Relaxed structures from a DFT study of a Ga dangling bond (backed by three As) near the interface of HfO2 on GaAs(110)

They can include metastable forms and reference structures, such as a clean host or a free molecule. Learned potentials proposed many of the starting structures, and made any amorphous part.

A reaction's end (As48Ga48H5Hf39O78, charge +1), relaxed in r2SCAN:
218
Lattice="11.3358 0 0 0 12.0234 0 -0.0142 0.5917 27.5038" pbc="T T T"
As 7.063 0.1 0.001
Ga 8.209 2.269 0.082
As 1.246 0.066 0.326
As 6.902 4.371 0.265
Ga 3.101 1.616 0.449
As 1.287 4.168 0.521
Ga 8.71 10.364 0.477
Ga 8.512 6.151 0.626
As 7.354 8.309 0.639
Ga 2.688 10.124 0.585
As 1.267 8.124 0.718
Ga 2.643 6.148 0.818
H 2.433 3.334 1.14
Ga 5.925 0.123 2.232
As 9.814 2.177 2.199
Ga 5.692 4.176 2.396
As 4.332 10.22 2.383
Ga 0.024 0.241 2.451
As 4.375 2.068 2.473
As 4.331 6.198 2.516
Ga 5.729 8.221 2.509
Ga 11.248 4.111 2.564
As 9.928 6.165 2.581
As 9.967 10.259 2.558
Ga 11.26 8.21 2.724
Ga 8.524 2.152 4.319
As 7.107 0.153 4.389
As 1.476 4.149 4.438
As 7.079 4.139 4.424
Ga 2.885 10.223 4.421
As 1.442 0.192 4.451
Ga 2.909 2.14 4.472
Ga 2.867 6.185 4.509
Ga 8.463 6.155 4.532
As 7.109 8.196 4.513
Ga 8.521 10.208 4.528
As 1.476 8.201 4.569
Ga 5.691 0.165 6.397
As 9.934 2.176 6.35
Ga 0.034 4.166 6.43
As 4.258 10.203 6.447
Ga 0.022 0.183 6.479
As 4.28 2.163 6.484
Ga 5.687 4.166 6.457
As 4.287 6.179 6.5
As 9.942 6.171 6.476
Ga 5.677 8.203 6.496
As 9.959 10.188 6.505
Ga 0.025 8.182 6.551
Ga 8.517 2.179 8.369
As 1.466 4.184 8.403
As 7.122 12.18 8.378
Ga 2.847 2.16 8.487
As 7.095 4.175 8.456
Ga 2.873 6.187 8.517
Ga 8.513 6.182 8.475
As 1.453 8.177 8.526
As 7.1 8.198 8.485
Ga 2.835 10.208 8.464
Ga 8.547 10.182 8.516
As 1.414 12.2 8.504
As 9.978 2.201 10.343
Ga 0.063 4.197 10.383
Ga 5.632 4.175 10.449
Ga 5.678 12.188 10.353
As 4.245 2.152 10.491
As 4.267 6.205 10.537
As 9.934 6.171 10.463
Ga 0.054 8.14 10.543
Ga 5.65 8.233 10.47
As 4.205 10.215 10.478
As 9.999 10.158 10.519
Ga 0.021 12.206 10.555
As 7.278 12.185 12.215
Ga 8.495 2.277 12.259
As 1.524 4.169 12.342
As 7.032 4.193 12.441
Ga 8.384 6.214 12.367
As 7.026 8.23 12.468
Ga 8.567 10.123 12.504
Ga 2.739 10.209 12.503
Ga 2.908 2.131 12.589
As 1.459 8.114 12.575
As 1.368 12.231 12.644
Ga 2.97 6.143 12.665
Ga 5.667 12.106 13.933
As 10.014 2.336 14.208
Ga 11.32 4.494 14.154
As 9.673 6.242 14.41
Ga 11.176 8.199 14.414
As 4.154 10.232 14.418
Ga 5.691 4.165 14.523
Ga 5.65 8.253 14.521
As 4.34 2.069 14.571
Ga 11.124 12.228 14.625
As 9.792 10.195 14.681
As 4.303 6.187 14.763
H 8.958 2.389 15.293
O 1.162 5.054 15.426
O 6.488 11.691 15.592
H 6.596 8.487 15.741
O 7.023 4.136 15.95
O 0.406 8.027 16.312
O 0.081 0.732 16.512
Hf 4.371 11.947 16.614
Hf 8.328 5.625 16.726
Hf 1.562 6.266 16.817
O 8.663 7.911 17.204
O 9.067 3.835 17.306
Hf 10.242 9.081 17.318
O 6.53 6.317 17.425
Hf 7.236 11.628 17.375
O 3.085 1.207 17.472
O 5.858 1.211 17.463
O 2.731 10.77 17.473
Hf 10.392 2.346 17.631
Hf 6.926 2.881 17.61
O 3.235 7.508 17.621
O 8.536 1.325 17.687
O 2.886 4.934 17.709
O 5.378 10.529 17.782
O 8.98 10.671 17.812
O 5.094 3.798 17.852
O 0.232 5.545 18.04
Hf 4.633 5.962 17.993
Hf 1.298 12.21 18.055
O 1.083 2.484 18.201
Hf 3.208 3.04 18.376
Hf 3.702 9.314 18.464
O 8.716 5.97 18.736
O 0.067 10.442 18.671
Hf 7.424 7.592 18.911
O 10.633 7.956 19.047
O 10.813 0.959 19.132
O 5.275 7.782 19.225
O 7.255 11.818 19.487
Hf 10.546 5.948 19.63
Hf 9.328 11.715 19.589
O 7.159 3.238 19.65
O 10.423 3.485 19.677
O 2.151 9.08 19.854
O 7.691 9.293 19.88
O 1.927 0.689 19.988
O 4.338 2.155 20.042
O 4.901 5.247 19.977
O 2.249 3.762 20.052
O 4.19 10.395 20.211
Hf 0.717 2.426 20.434
Hf 0.161 9.176 20.358
Hf 6.272 10.5 20.624
O 7.248 6.836 20.812
Hf 8.778 3.408 20.919
Hf 5.528 3.473 20.948
O 8.936 1.271 20.974
O 0.665 6.392 21.045
O 10.127 10.618 21.079
Hf 3.49 0.598 21.233
O 9.405 5.299 21.22
Hf 5.256 6.824 21.238
Hf 2.269 5.175 21.546
O 3.283 7.081 21.451
O 5.423 12.119 21.608
O 10.039 8.049 21.677
Hf 3.118 9.179 21.727
O 5.284 8.849 21.868
O 0.171 1.291 22.092
O 0.904 3.705 22.133
O 7.212 4.347 22.107
O 4.101 4.279 22.24
O 1.133 8.935 22.229
O 7.529 10.859 22.333
O 2.89 1.869 22.597
Hf 8.175 6.275 22.555
O 3.053 11.07 22.568
O 5.932 2.325 22.704
Hf 9.191 9.589 22.724
Hf 9.669 0.917 22.858
O 9.322 3.01 22.855
Hf 0.2 7.259 23.046
O 5.864 6.52 23.165
O 7.743 8.275 23.33
O 1.782 5.905 23.377
Hf 6.263 12.276 23.395
O 9.994 6.059 23.6
Hf 0.968 2.41 23.75
O 10.04 11.153 23.787
Hf 4.223 3.049 23.944
Hf 5.808 8.662 23.897
O 3.531 8.833 23.935
O 7.912 1.146 24.044
Hf 7.58 3.188 23.985
O 10.243 8.606 24.18
O 5.538 10.611 24.303
O 4.595 0.963 24.489
O 7.801 5.335 24.461
Hf 3.425 11.387 24.549
O 10.723 1.462 24.618
O 1.727 12.447 24.676
O 4.003 5.062 24.767
O 2.435 3.223 24.867
O 5.91 3.544 25.013
O 0.192 4.26 24.959
Hf 5.817 5.701 25.169
O 0.886 7.281 25.173
Hf 9.789 5.096 25.347
Hf 2.044 5.273 25.265
O 0.963 9.872 25.317
Hf 11.3 11.668 25.368
O 5.675 7.635 25.553
Hf 2.559 8.548 25.651
O 8.801 3.373 25.772
Hf 10.734 8.575 26.071
O 3.42 10.317 26.314
O 3.106 6.777 26.435
O 9.779 6.751 26.58
O 10.026 10.442 26.597
H 3.979 2.547 26.736
H 6.431 8.87 26.953

A reaction's end (As48Ga48H5Hf39O78, charge +1), relaxed in r2SCAN:
218
Lattice="11.3358 0 0 0 12.0234 0 -0.0142 0.5917 27.5038" pbc="T T T"
Ga 8.215 2.27 0.092
As 1.221 0.054 0.326
As 6.89 4.365 0.272
As 1.24 4.11 0.446
Ga 8.702 10.359 0.466
Ga 8.497 6.156 0.608
As 7.333 8.313 0.634
Ga 2.686 10.123 0.587
As 1.278 8.086 0.719
Ga 2.63 6.055 0.813
Ga 2.474 2.071 0.852
Ga 5.865 0.149 2.181
As 9.797 2.18 2.204
As 4.322 2.121 2.428
Ga 5.671 4.213 2.406
As 4.312 10.234 2.386
Ga 11.309 0.222 2.454
Ga 11.248 4.111 2.525
As 4.31 6.219 2.516
Ga 5.711 8.239 2.502
As 9.916 6.163 2.566
As 9.941 10.238 2.556
Ga 11.256 8.201 2.709
As 7.063 0.176 4.35
Ga 8.502 2.159 4.32
As 1.422 0.21 4.443
As 7.065 4.147 4.424
As 1.453 4.165 4.427
Ga 2.863 10.238 4.421
Ga 2.894 2.167 4.476
Ga 2.851 6.197 4.509
Ga 8.453 6.162 4.522
As 7.09 8.201 4.507
Ga 8.482 10.225 4.515
As 1.459 8.212 4.566
As 9.916 2.185 6.347
Ga 5.678 0.174 6.383
Ga 0.014 4.179 6.421
As 4.243 10.213 6.442
Ga 0.006 0.194 6.474
As 4.269 2.173 6.483
Ga 5.673 4.178 6.457
As 4.271 6.188 6.499
As 9.925 6.183 6.471
Ga 0.002 8.197 6.542
Ga 5.661 8.211 6.493
As 9.933 10.205 6.492
Ga 8.504 2.187 8.367
As 1.45 4.192 8.395
As 7.107 12.189 8.369
As 1.4 0.184 8.499
Ga 2.832 2.169 8.484
As 7.082 4.183 8.455
Ga 2.856 6.196 8.514
Ga 8.499 6.192 8.473
As 1.436 8.188 8.518
As 7.087 8.207 8.481
Ga 2.823 10.216 8.461
Ga 8.534 10.192 8.511
As 9.967 2.207 10.34
Ga 5.666 12.194 10.347
Ga 0.053 4.202 10.38
Ga 5.621 4.182 10.448
As 4.234 2.159 10.487
As 4.255 6.212 10.531
As 9.924 6.177 10.459
Ga 0.044 8.147 10.54
Ga 5.64 8.239 10.467
As 4.194 10.222 10.474
As 9.988 10.164 10.514
Ga 0.01 12.213 10.553
As 7.27 12.189 12.209
Ga 8.486 2.281 12.258
As 1.516 4.173 12.338
As 7.024 4.198 12.439
Ga 8.377 6.219 12.365
As 7.019 8.234 12.465
Ga 8.561 10.127 12.503
Ga 2.732 10.214 12.501
Ga 2.902 2.136 12.59
As 1.453 8.119 12.57
As 1.361 12.236 12.641
Ga 2.962 6.147 12.66
Ga 5.665 12.109 13.932
As 10.007 2.334 14.207
Ga 11.314 4.493 14.154
As 9.669 6.244 14.408
Ga 11.175 8.199 14.414
As 4.151 10.235 14.416
Ga 5.689 4.167 14.525
Ga 5.644 8.254 14.519
As 4.336 2.072 14.572
Ga 11.121 12.228 14.626
As 9.788 10.195 14.681
As 4.295 6.189 14.759
H 8.953 2.387 15.293
O 1.154 5.046 15.43
O 6.49 11.689 15.59
H 6.593 8.485 15.738
O 7.027 4.137 15.95
O 0.411 8.022 16.309
O 0.088 0.731 16.512
Hf 4.378 11.942 16.614
Hf 8.335 5.623 16.727
Hf 1.573 6.261 16.813
O 8.671 7.905 17.208
O 9.075 3.831 17.304
Hf 10.25 9.076 17.319
O 6.539 6.315 17.429
Hf 7.244 11.625 17.373
O 3.094 1.202 17.473
O 5.868 1.208 17.463
O 2.74 10.765 17.476
Hf 10.403 2.343 17.635
Hf 6.937 2.878 17.609
O 3.246 7.504 17.627
O 8.546 1.321 17.687
O 2.9 4.929 17.701
O 5.386 10.525 17.779
O 8.987 10.665 17.811
O 5.106 3.794 17.858
O 0.25 5.546 18.047
Hf 4.645 5.958 17.999
Hf 1.307 12.207 18.055
O 1.093 2.48 18.201
Hf 3.218 3.036 18.374
Hf 3.713 9.311 18.467
O 8.727 5.964 18.739
O 0.074 10.439 18.673
Hf 7.437 7.587 18.919
O 10.642 7.952 19.049
O 10.824 0.955 19.133
O 5.29 7.779 19.232
O 7.264 11.811 19.487
O 7.174 3.234 19.65
Hf 10.557 5.945 19.634
Hf 9.339 11.709 19.588
O 10.438 3.482 19.679
O 2.161 9.079 19.857
O 7.707 9.288 19.888
O 1.94 0.686 19.988
O 4.352 2.15 20.042
O 2.263 3.76 20.049
O 4.919 5.245 19.977
O 4.205 10.388 20.214
Hf 0.733 2.422 20.438
Hf 0.171 9.172 20.361
Hf 6.285 10.495 20.63
O 7.263 6.831 20.821
Hf 8.792 3.404 20.921
Hf 5.545 3.467 20.942
O 8.949 1.266 20.973
O 0.678 6.387 21.047
O 10.137 10.614 21.081
Hf 3.504 0.592 21.234
O 9.421 5.294 21.226
Hf 5.271 6.817 21.245
Hf 2.28 5.172 21.547
O 3.297 7.077 21.454
O 5.434 12.11 21.615
O 10.048 8.039 21.679
Hf 3.128 9.173 21.729
O 5.294 8.842 21.878
O 0.188 1.289 22.097
O 0.931 3.695 22.136
O 7.229 4.342 22.112
O 4.117 4.28 22.234
O 1.144 8.928 22.229
O 7.537 10.853 22.338
O 2.909 1.867 22.598
Hf 8.195 6.267 22.567
O 3.058 11.066 22.564
O 5.946 2.319 22.7
Hf 9.2 9.58 22.724
Hf 9.687 0.912 22.855
O 9.337 3.003 22.854
Hf 0.213 7.252 23.051
O 5.882 6.51 23.171
O 7.753 8.269 23.34
O 1.802 5.899 23.382
Hf 6.276 12.271 23.402
O 10.014 6.047 23.612
Hf 0.99 2.405 23.766
O 10.047 11.146 23.786
Hf 4.239 3.045 23.925
Hf 5.817 8.656 23.904
O 3.534 8.843 23.946
O 7.927 1.142 24.044
Hf 7.603 3.185 23.989
O 10.258 8.603 24.176
O 5.553 10.604 24.311
O 4.599 0.951 24.491
O 7.828 5.324 24.474
Hf 3.431 11.364 24.547
O 10.738 1.452 24.617
O 1.736 12.427 24.683
O 4.018 5.045 24.771
O 2.479 3.175 24.919
O 0.22 4.21 24.898
O 5.926 3.533 25.007
Hf 5.834 5.693 25.166
O 0.886 7.269 25.171
Hf 2.053 5.248 25.27
O 0.968 9.862 25.329
Hf 9.837 5.077 25.362
Hf 11.3 11.655 25.367
O 5.67 7.623 25.555
Hf 2.559 8.532 25.663
O 8.826 3.372 25.785
Hf 10.733 8.563 26.073
O 3.419 10.309 26.322
O 3.099 6.752 26.436
O 9.745 6.766 26.562
O 10.019 10.429 26.593
H 4.199 2.028 26.657
H 4.515 2.661 26.9
H 6.407 8.884 26.95
As 7.053 0.694 27.484

A reaction's end (As48Ga48H5Hf39O78, charge +1), relaxed in HSE06:
218
Lattice="11.3358 0 0 0 12.0234 0 -0.0142 0.5917 27.5038" pbc="T T T"
Ga 8.289 2.423 0.117
As 1.237 0.104 0.296
As 6.87 4.407 0.288
As 7.272 0.177 0.379
Ga 2.815 2.042 0.426
As 1.319 4.037 0.424
Ga 8.779 10.216 0.502
Ga 8.523 6.157 0.619
As 7.304 8.287 0.645
Ga 2.639 10.15 0.557
As 1.286 8.072 0.716
Ga 2.629 6.023 0.785
As 9.815 2.186 2.206
Ga 0.025 0.231 2.4
Ga 5.709 0.189 2.401
As 4.252 2.155 2.434
Ga 5.66 4.184 2.437
As 4.27 10.214 2.382
Ga 11.319 4.101 2.458
As 4.306 6.206 2.507
Ga 5.687 8.232 2.527
As 9.947 6.142 2.565
As 9.975 10.245 2.59
Ga 11.271 8.187 2.712
Ga 8.509 2.176 4.326
As 1.416 0.218 4.435
As 7.087 0.176 4.413
As 1.446 4.162 4.423
As 7.07 4.155 4.437
Ga 2.844 10.239 4.431
Ga 2.891 2.174 4.478
Ga 2.853 6.186 4.503
Ga 8.471 6.156 4.516
As 7.095 8.192 4.508
Ga 8.487 10.208 4.532
As 1.463 8.203 4.575
As 9.921 2.187 6.35
Ga 5.673 0.179 6.423
Ga 0.015 4.184 6.416
As 4.244 10.212 6.442
Ga 0.009 0.193 6.469
As 4.262 2.173 6.492
Ga 5.673 4.173 6.468
As 4.271 6.185 6.497
As 9.925 6.185 6.477
Ga 0.006 8.193 6.55
Ga 5.66 8.207 6.495
As 9.938 10.202 6.503
Ga 8.505 2.189 8.371
As 1.451 4.193 8.393
As 7.112 12.189 8.392
As 1.399 0.185 8.498
Ga 2.833 2.17 8.493
As 7.083 4.184 8.464
Ga 2.859 6.195 8.513
Ga 8.497 6.192 8.475
As 1.441 8.188 8.522
As 7.086 8.209 8.483
Ga 2.825 10.217 8.463
Ga 8.535 10.191 8.52
As 9.971 2.21 10.34
Ga 0.055 4.207 10.379
Ga 5.666 12.196 10.364
As 4.232 2.159 10.497
Ga 5.619 4.182 10.455
As 4.256 6.214 10.532
As 9.924 6.179 10.46
Ga 0.047 8.147 10.542
Ga 5.637 8.243 10.468
As 4.192 10.225 10.48
As 9.992 10.164 10.519
Ga 0.012 12.214 10.555
As 7.282 12.19 12.213
Ga 8.488 2.288 12.256
As 1.52 4.176 12.336
As 7.022 4.201 12.446
Ga 8.377 6.222 12.364
As 7.018 8.237 12.465
Ga 8.564 10.124 12.507
Ga 2.729 10.217 12.505
Ga 2.9 2.137 12.595
As 1.453 8.12 12.572
As 1.359 12.239 12.645
Ga 2.964 6.149 12.66
Ga 5.673 12.108 13.932
As 10.011 2.348 14.201
Ga 11.322 4.503 14.154
As 9.672 6.252 14.403
Ga 11.18 8.205 14.418
As 4.155 10.241 14.414
Ga 5.688 4.167 14.533
Ga 5.641 8.257 14.519
As 4.344 2.067 14.568
Ga 11.121 12.239 14.627
As 9.793 10.202 14.679
As 4.293 6.191 14.758
H 8.963 2.408 15.292
O 1.147 5.053 15.439
O 6.468 11.691 15.603
H 6.597 8.478 15.739
O 7.017 4.139 15.962
O 0.409 8.031 16.309
O 0.086 0.745 16.508
Hf 4.378 11.952 16.617
Hf 8.33 5.624 16.726
Hf 1.577 6.269 16.814
O 8.667 7.906 17.205
O 9.064 3.83 17.303
Hf 10.243 9.078 17.32
O 6.539 6.314 17.437
Hf 7.24 11.628 17.378
O 3.088 1.214 17.468
O 5.868 1.211 17.468
O 2.741 10.779 17.478
Hf 10.395 2.345 17.631
Hf 6.932 2.881 17.62
O 3.248 7.507 17.63
O 8.541 1.325 17.686
O 2.904 4.934 17.695
O 5.38 10.534 17.786
O 8.984 10.669 17.811
O 5.104 3.801 17.874
Hf 4.643 5.959 18.003
O 0.261 5.566 18.06
Hf 1.305 12.221 18.052
O 1.087 2.482 18.201
Hf 3.213 3.044 18.375
Hf 3.706 9.319 18.465
O 8.732 5.968 18.73
O 0.065 10.447 18.671
Hf 7.437 7.583 18.912
O 10.639 7.963 19.05
O 10.822 0.962 19.124
O 5.287 7.773 19.231
O 7.272 11.809 19.483
Hf 10.557 5.954 19.636
Hf 9.341 11.718 19.587
O 7.167 3.234 19.661
O 10.425 3.481 19.672
O 2.16 9.09 19.858
O 7.685 9.286 19.873
O 1.937 0.697 19.984
O 4.341 2.161 20.046
O 2.256 3.768 20.042
O 4.902 5.25 19.991
O 4.205 10.379 20.211
Hf 0.725 2.43 20.423
Hf 0.17 9.182 20.359
Hf 6.281 10.495 20.618
O 7.26 6.829 20.815
Hf 8.786 3.404 20.922
O 8.948 1.268 20.98
Hf 5.53 3.474 20.954
O 0.68 6.383 21.048
O 10.132 10.619 21.078
Hf 3.499 0.601 21.23
O 9.411 5.296 21.223
Hf 5.272 6.835 21.234
O 3.301 7.083 21.459
Hf 2.288 5.17 21.554
O 5.434 12.123 21.588
O 10.065 8.058 21.668
Hf 3.127 9.178 21.73
O 5.293 8.851 21.877
O 0.172 1.298 22.082
O 0.927 3.695 22.114
O 7.223 4.338 22.111
O 4.111 4.263 22.249
O 1.148 8.933 22.223
O 7.533 10.855 22.325
O 2.914 1.855 22.609
Hf 8.182 6.266 22.565
O 3.078 11.072 22.561
O 5.949 2.323 22.713
Hf 9.205 9.587 22.722
Hf 9.682 0.915 22.867
O 9.32 3 22.86
Hf 0.213 7.253 23.034
O 5.886 6.521 23.165
O 7.757 8.275 23.325
O 1.793 5.903 23.374
Hf 6.279 12.273 23.37
O 9.996 6.073 23.607
Hf 0.978 2.411 23.734
O 10.033 11.153 23.795
Hf 5.825 8.665 23.898
Hf 4.235 3.034 23.962
Hf 7.586 3.187 23.984
O 3.547 8.872 23.953
O 7.912 1.142 24.062
O 10.268 8.609 24.163
O 5.578 10.617 24.318
O 4.629 0.948 24.502
O 7.823 5.313 24.467
Hf 3.442 11.375 24.546
O 10.742 1.449 24.608
O 1.737 12.421 24.674
O 2.441 3.216 24.847
O 4.016 5.045 24.774
O 0.2 4.233 24.882
O 5.929 3.54 25.024
Hf 5.823 5.695 25.159
O 0.894 7.279 25.16
Hf 9.833 5.094 25.347
Hf 2.044 5.255 25.27
O 0.966 9.866 25.34
Hf 11.32 11.667 25.379
O 5.705 7.63 25.545
Hf 2.563 8.544 25.665
O 8.831 3.384 25.805
Hf 10.75 8.552 26.054
O 3.425 10.322 26.316
O 3.116 6.772 26.416
O 9.742 6.774 26.557
O 10.009 10.411 26.588
H 6.336 12.547 26.714
H 3.898 2.587 26.81
H 6.425 8.86 26.927

A reaction's end (As48Ga48H5Hf39O78, charge +1), relaxed in HSE06:
218
Lattice="11.3358 0 0 0 12.0234 0 -0.0142 0.5917 27.5038" pbc="T T T"
Ga 8.22 2.269 0.093
As 1.219 0.049 0.33
As 6.895 4.364 0.271
As 1.245 4.108 0.449
Ga 8.704 10.353 0.457
Ga 8.505 6.152 0.609
As 7.333 8.305 0.632
Ga 2.689 10.123 0.583
As 1.28 8.083 0.72
Ga 2.636 6.052 0.809
Ga 2.475 2.068 0.863
Ga 5.87 0.144 2.183
As 9.797 2.178 2.2
As 4.33 2.118 2.43
Ga 5.674 4.212 2.403
As 4.313 10.234 2.385
Ga 11.305 0.217 2.453
Ga 11.25 4.109 2.525
As 4.313 6.218 2.515
Ga 5.713 8.238 2.502
As 9.921 6.16 2.568
As 9.936 10.233 2.552
Ga 11.255 8.201 2.713
Ga 8.505 2.158 4.317
As 1.423 0.209 4.44
As 7.066 0.175 4.35
As 7.066 4.146 4.423
As 1.457 4.162 4.425
Ga 2.866 10.238 4.419
Ga 2.899 2.165 4.476
Ga 2.853 6.194 4.507
Ga 8.455 6.161 4.522
As 7.091 8.199 4.506
Ga 8.483 10.222 4.516
As 1.463 8.212 4.565
As 9.918 2.185 6.344
Ga 5.681 0.172 6.383
Ga 0.017 4.177 6.419
As 4.245 10.212 6.441
Ga 0.008 0.193 6.473
As 4.271 2.171 6.484
Ga 5.676 4.176 6.456
As 4.273 6.187 6.497
As 9.928 6.182 6.47
Ga 0.005 8.197 6.541
Ga 5.662 8.21 6.492
As 9.936 10.204 6.49
Ga 8.507 2.187 8.365
As 1.453 4.192 8.393
As 7.111 12.188 8.368
As 1.4 0.184 8.499
Ga 2.834 2.168 8.485
As 7.085 4.183 8.455
Ga 2.859 6.196 8.512
Ga 8.502 6.191 8.471
As 1.44 8.187 8.516
As 7.09 8.208 8.479
Ga 2.825 10.216 8.46
Ga 8.537 10.192 8.511
As 9.971 2.209 10.337
Ga 5.669 12.193 10.347
Ga 0.057 4.204 10.379
Ga 5.622 4.182 10.448
As 4.236 2.158 10.488
As 4.258 6.214 10.53
As 9.927 6.178 10.457
Ga 0.048 8.147 10.538
Ga 5.642 8.242 10.464
As 4.195 10.224 10.475
As 9.993 10.163 10.513
Ga 0.013 12.213 10.555
As 7.282 12.188 12.201
Ga 8.488 2.285 12.254
As 1.523 4.175 12.335
As 7.023 4.2 12.441
Ga 8.379 6.22 12.362
As 7.02 8.236 12.462
Ga 8.567 10.124 12.503
Ga 2.733 10.216 12.502
Ga 2.904 2.135 12.589
As 1.456 8.12 12.57
As 1.361 12.238 12.645
Ga 2.967 6.148 12.658
Ga 5.679 12.104 13.927
As 10.012 2.346 14.2
Ga 11.324 4.501 14.153
As 9.674 6.25 14.402
Ga 11.182 8.204 14.416
As 4.158 10.24 14.412
Ga 5.691 4.166 14.531
Ga 5.645 8.255 14.517
As 4.349 2.064 14.562
Ga 11.123 12.24 14.628
As 9.796 10.201 14.678
As 4.295 6.19 14.757
H 8.965 2.406 15.292
O 1.148 5.052 15.44
O 6.476 11.692 15.599
H 6.601 8.477 15.736
O 7.021 4.138 15.96
O 0.41 8.029 16.309
O 0.087 0.747 16.512
Hf 4.377 11.954 16.612
Hf 8.332 5.622 16.727
Hf 1.579 6.269 16.814
O 8.668 7.902 17.207
O 9.065 3.827 17.306
Hf 10.243 9.076 17.32
O 6.541 6.313 17.435
Hf 7.236 11.622 17.38
O 3.089 1.216 17.466
O 5.87 1.208 17.466
O 2.741 10.781 17.479
Hf 10.399 2.345 17.639
Hf 6.936 2.877 17.617
O 3.249 7.508 17.63
O 8.546 1.319 17.697
O 2.906 4.934 17.696
O 5.378 10.532 17.776
O 8.979 10.663 17.81
O 5.107 3.796 17.872
Hf 4.645 5.96 18
O 0.264 5.568 18.061
Hf 1.308 12.224 18.055
O 1.091 2.482 18.206
Hf 3.214 3.044 18.377
Hf 3.709 9.321 18.465
O 8.732 5.965 18.732
O 0.061 10.448 18.672
Hf 7.437 7.58 18.916
O 10.829 0.963 19.131
O 10.638 7.962 19.053
O 5.287 7.771 19.23
O 7.27 11.803 19.488
Hf 10.557 5.953 19.636
Hf 9.342 11.719 19.58
O 7.172 3.232 19.657
O 10.435 3.485 19.68
O 2.157 9.095 19.858
O 7.683 9.281 19.88
O 1.943 0.699 19.986
O 4.344 2.158 20.047
O 2.256 3.771 20.045
O 4.912 5.249 19.983
O 4.21 10.378 20.211
Hf 0.732 2.429 20.436
Hf 0.166 9.183 20.362
Hf 6.284 10.494 20.633
O 7.258 6.827 20.819
Hf 8.79 3.407 20.922
Hf 5.54 3.474 20.942
O 8.957 1.27 20.974
O 0.673 6.38 21.055
O 10.125 10.616 21.076
Hf 3.504 0.6 21.235
O 9.411 5.298 21.224
Hf 5.269 6.828 21.236
O 3.297 7.081 21.453
Hf 2.279 5.172 21.553
O 5.432 12.114 21.609
O 10.057 8.054 21.677
Hf 3.122 9.175 21.728
O 5.286 8.844 21.881
O 0.186 1.3 22.095
O 0.943 3.691 22.137
O 7.225 4.337 22.111
O 4.115 4.275 22.235
O 1.143 8.928 22.223
O 7.527 10.846 22.34
O 2.907 1.868 22.603
Hf 8.183 6.264 22.567
O 3.057 11.071 22.552
O 5.941 2.323 22.703
Hf 9.198 9.584 22.724
Hf 9.688 0.923 22.859
O 9.325 3.004 22.856
Hf 0.206 7.253 23.045
O 5.884 6.517 23.165
O 7.753 8.27 23.334
O 1.798 5.906 23.382
Hf 6.272 12.272 23.396
O 10 6.057 23.613
Hf 1 2.396 23.761
O 10.042 11.153 23.782
Hf 4.239 3.041 23.924
Hf 5.819 8.657 23.9
O 7.922 1.144 24.036
Hf 7.596 3.184 23.992
O 3.529 8.873 23.955
O 10.256 8.607 24.172
O 5.553 10.607 24.309
O 4.597 0.943 24.474
O 7.82 5.317 24.47
Hf 3.437 11.35 24.539
O 10.746 1.449 24.612
O 1.737 12.413 24.683
O 4.015 5.043 24.766
O 2.478 3.179 24.916
O 0.219 4.22 24.901
O 5.92 3.535 25.01
Hf 5.827 5.691 25.161
O 0.882 7.274 25.168
Hf 2.05 5.248 25.265
O 0.96 9.858 25.338
Hf 9.833 5.079 25.356
Hf 11.301 11.652 25.364
O 5.676 7.621 25.545
Hf 2.55 8.534 25.669
O 8.823 3.378 25.786
Hf 10.732 8.56 26.067
O 3.412 10.31 26.321
O 3.092 6.752 26.431
H 3.974 2.046 26.613
O 9.744 6.763 26.56
O 10.016 10.428 26.587
H 4.534 2.423 26.94
H 6.411 8.848 26.946
As 7.054 0.694 27.489
